Relaxed surfaces of CoC2N4H2 (Pnnm)

Miller indices refer to the conventional cell with roughly a = 6.7 Å, b = 8.6 Å, c = 3.3 Å. A slab's termination, or an adsorbate's site, needn't be the most stable one. Unless it was free, the lattice is the bulk crystal's, which may come from another functional.

A (101) slab (16 C, 8 Co, 16 H and 32 N atoms, net moment 24 μB), relaxed in r2SCAN+rVV10 with the first 36 atoms held:
72
Lattice="7.2622 0 0 0 8.5672 0 0 0 24.2929" pbc="T T F"
N 2.775 4.518 9.896
N 6.406 8.333 9.896
H 6.89 0.633 10.136
H 3.259 3.651 10.136
C 3.445 5.579 10.228
C 7.076 7.272 10.228
N 0.364 6.275 10.5
N 3.995 6.576 10.5
Co 4.406 0 10.703
Co 0.775 4.284 10.703
N 4.817 1.991 10.907
N 1.186 2.292 10.907
C 1.736 1.295 11.179
C 5.368 2.988 11.179
H 5.553 4.917 11.271
H 1.922 7.934 11.271
N 2.406 0.234 11.51
N 6.037 4.049 11.51
N 1.347 4.518 12.783
N 4.978 8.333 12.783
H 5.462 0.633 13.022
H 1.831 3.651 13.022
C 2.017 5.579 13.114
C 5.648 7.272 13.114
N 6.198 6.275 13.386
N 2.567 6.576 13.386
Co 2.978 0 13.59
Co 6.609 4.284 13.59
N 3.389 1.991 13.793
N 7.021 2.292 13.793
C 0.308 1.295 14.065
C 3.94 2.988 14.065
H 4.126 4.917 14.157
H 0.494 7.934 14.157
N 0.978 0.234 14.397
N 4.609 4.049 14.397
H 1.118 0.414 6.667
H 4.749 3.869 6.667
N 4.24 4.632 7.099
C 4.831 5.76 7.145
C 1.2 7.091 7.145
N 0.609 8.219 7.099
N 1.655 6.011 7.271
N 5.287 6.84 7.271
N 6.326 1.939 7.855
N 2.695 2.345 7.855
Co 2.376 4.302 7.863
Co 6.008 8.549 7.863
C 3.203 1.35 8.213
C 6.834 2.934 8.213
H 7.01 4.848 8.319
H 3.379 8.003 8.319
N 3.83 0.296 8.627
N 0.198 3.987 8.627
N 7.186 4.58 15.666
N 3.555 8.271 15.666
H 4.006 0.564 15.974
H 0.375 3.72 15.974
C 0.55 5.634 16.08
C 4.181 7.217 16.08
Co 1.377 0.018 16.43
Co 5.008 4.265 16.43
N 4.69 6.222 16.438
N 1.059 6.629 16.438
N 2.098 1.728 17.022
N 5.729 2.556 17.022
C 6.185 1.476 17.148
C 2.554 2.808 17.148
N 6.776 0.348 17.194
N 3.145 3.936 17.194
H 2.635 4.698 17.626
H 6.266 8.153 17.626

A (011) slab (16 C, 8 Co, 16 H and 32 N atoms, net moment 24 μB), relaxed in r2SCAN+rVV10 with the first 24 atoms held:
72
Lattice="6.5092 0 0 0 9.1525 0 0 0 26.5229" pbc="T T F"
N 3.713 0.446 11.054
N 6.051 5.022 11.054
Co 3.255 2.31 11.754
Co 0 6.886 11.754
N 2.796 4.174 12.455
N 0.459 8.75 12.455
C 1.072 0.531 12.806
C 2.182 5.107 12.806
H 5.229 1.151 13.039
H 4.535 5.727 13.039
N 1.82 1.524 13.179
N 1.435 6.101 13.179
N 4.69 1.963 13.344
N 5.074 6.539 13.344
H 1.28 2.336 13.484
H 1.975 6.912 13.484
C 5.437 2.956 13.717
C 4.327 7.532 13.717
N 6.051 3.889 14.068
N 3.713 8.465 14.068
Co 3.255 1.177 14.769
Co 0 5.753 14.769
N 2.796 3.041 15.469
N 0.459 7.617 15.469
H 5.273 3.891 6.571
H 4.491 8.467 6.571
N 5.11 4.391 7.435
N 4.654 8.967 7.435
C 4.053 0.938 7.559
C 5.711 5.514 7.559
N 3.55 1.976 7.786
N 6.213 6.552 7.786
Co 3.709 3.683 8.68
Co 6.055 8.26 8.68
N 0.648 0.619 9.172
N 2.607 5.196 9.172
C 1.161 1.559 9.67
C 2.094 6.136 9.67
H 5.301 2.23 10.109
H 1.371 3.435 10.134
H 4.463 6.806 10.109
H 1.883 8.011 10.134
N 1.776 2.51 10.257
N 1.479 7.087 10.257
N 4.743 3.046 10.359
N 5.021 7.623 10.359
C 5.482 4.055 10.732
C 4.282 8.631 10.732
C 2.228 4.008 15.791
C 1.027 8.584 15.791
N 1.766 0.441 16.164
N 1.489 5.017 16.164
N 4.733 0.977 16.266
N 5.031 5.553 16.266
H 5.138 0.052 16.389
H 1.208 1.257 16.414
H 4.626 4.629 16.389
H 2.047 5.834 16.414
C 5.348 1.928 16.853
C 4.415 6.504 16.853
N 5.861 2.868 17.351
N 3.903 7.444 17.351
Co 0.454 4.38 17.843
Co 2.8 8.956 17.843
N 2.959 1.511 18.737
N 0.296 6.087 18.737
C 2.456 2.549 18.964
C 0.799 7.125 18.964
N 1.856 3.672 19.088
N 1.399 8.249 19.088
H 2.018 4.173 19.952
H 1.236 8.749 19.952

A (101) slab (24 C, 12 Co, 24 H and 48 N atoms, net moment 36 μB), relaxed in r2SCAN+rVV10 with the first 36 atoms held:
108
Lattice="7.2622 0 0 0 8.5672 0 0 0 30.0657" pbc="T T F"
N 1.347 4.518 12.783
N 4.978 8.333 12.783
H 5.462 0.633 13.022
H 1.831 3.651 13.022
C 2.017 5.579 13.114
C 5.648 7.272 13.114
N 6.198 6.275 13.386
N 2.567 6.576 13.386
Co 2.978 0 13.59
Co 6.609 4.284 13.59
N 3.389 1.991 13.793
N 7.021 2.292 13.793
C 0.308 1.295 14.065
C 3.94 2.988 14.065
H 4.126 4.917 14.157
H 0.494 7.934 14.157
N 0.978 0.234 14.397
N 4.609 4.049 14.397
N 7.182 4.518 15.669
N 3.55 8.333 15.669
H 4.034 0.633 15.908
H 0.403 3.651 15.908
C 0.589 5.579 16
C 4.22 7.272 16
N 4.77 6.275 16.273
N 1.139 6.576 16.273
Co 1.55 0 16.476
Co 5.181 4.284 16.476
N 1.961 1.991 16.679
N 5.593 2.292 16.679
C 6.143 1.295 16.952
C 2.512 2.988 16.952
H 2.698 4.917 17.044
H 6.329 7.934 17.044
N 6.812 0.234 17.283
N 3.181 4.049 17.283
H 1.184 0.415 6.751
H 4.815 3.868 6.751
N 4.317 4.632 7.193
C 4.909 5.76 7.221
C 1.278 7.091 7.221
N 0.686 8.219 7.193
N 1.737 6.011 7.334
N 5.368 6.84 7.334
N 6.376 1.93 7.868
N 2.745 2.354 7.868
Co 2.446 4.304 7.938
Co 6.077 8.547 7.938
C 3.253 1.356 8.218
C 6.884 2.928 8.218
H 7.067 4.845 8.3
H 3.436 8.006 8.3
N 3.874 0.298 8.627
N 0.243 3.985 8.627
N 2.796 4.501 9.998
N 6.427 8.35 9.998
H 6.918 0.637 10.266
H 3.287 3.647 10.266
C 3.475 5.578 10.263
C 7.106 7.272 10.263
N 0.397 6.261 10.459
N 4.028 6.59 10.459
Co 4.41 0.017 10.684
Co 0.779 4.266 10.684
N 4.833 2.004 10.899
N 1.202 2.28 10.899
C 1.759 1.287 11.171
C 5.39 2.997 11.171
H 5.587 4.922 11.255
H 1.956 7.929 11.255
N 2.429 0.228 11.509
N 6.06 4.055 11.509
N 5.73 4.512 18.557
N 2.099 8.339 18.557
H 2.572 0.639 18.811
H 6.203 3.645 18.811
C 6.401 5.57 18.895
C 2.77 7.281 18.895
N 3.326 6.288 19.167
N 6.957 6.563 19.167
Co 3.749 4.301 19.382
Co 0.118 8.55 19.382
N 0.5 1.977 19.607
N 4.131 2.307 19.607
C 4.685 1.295 19.803
C 1.054 2.989 19.803
H 1.242 4.921 19.799
H 4.873 7.93 19.799
N 5.364 0.217 20.068
N 1.732 4.066 20.068
N 4.286 4.582 21.439
N 0.655 8.269 21.439
H 1.092 0.561 21.766
H 4.724 3.722 21.766
C 4.907 5.639 21.848
C 1.276 7.212 21.848
Co 5.714 0.021 22.127
Co 2.083 4.263 22.127
N 1.783 6.214 22.197
N 5.415 6.637 22.197
N 6.423 1.727 22.732
N 2.792 2.556 22.732
C 3.251 1.476 22.844
C 6.882 2.807 22.844
N 3.843 0.349 22.873
N 0.212 3.935 22.873
H 6.976 4.699 23.314
H 3.345 8.152 23.314
